Relaxed crystal structures

Ta2Mo2C3 (C2/m), relaxed in PBEsol:
{"group": "C2/m", "cell": {"a": 10.224, "b": 3.083, "c": 5.318, "beta": 101.77}, "sites": [["Ta", "4i", 0.3771, 0, 0.1293], ["Mo", "4i", 0.1366, 0, 0.3663], ["C", "2a", 0, 0, 0], ["C", "4i", 0.2513, 0, 0.7542]]}
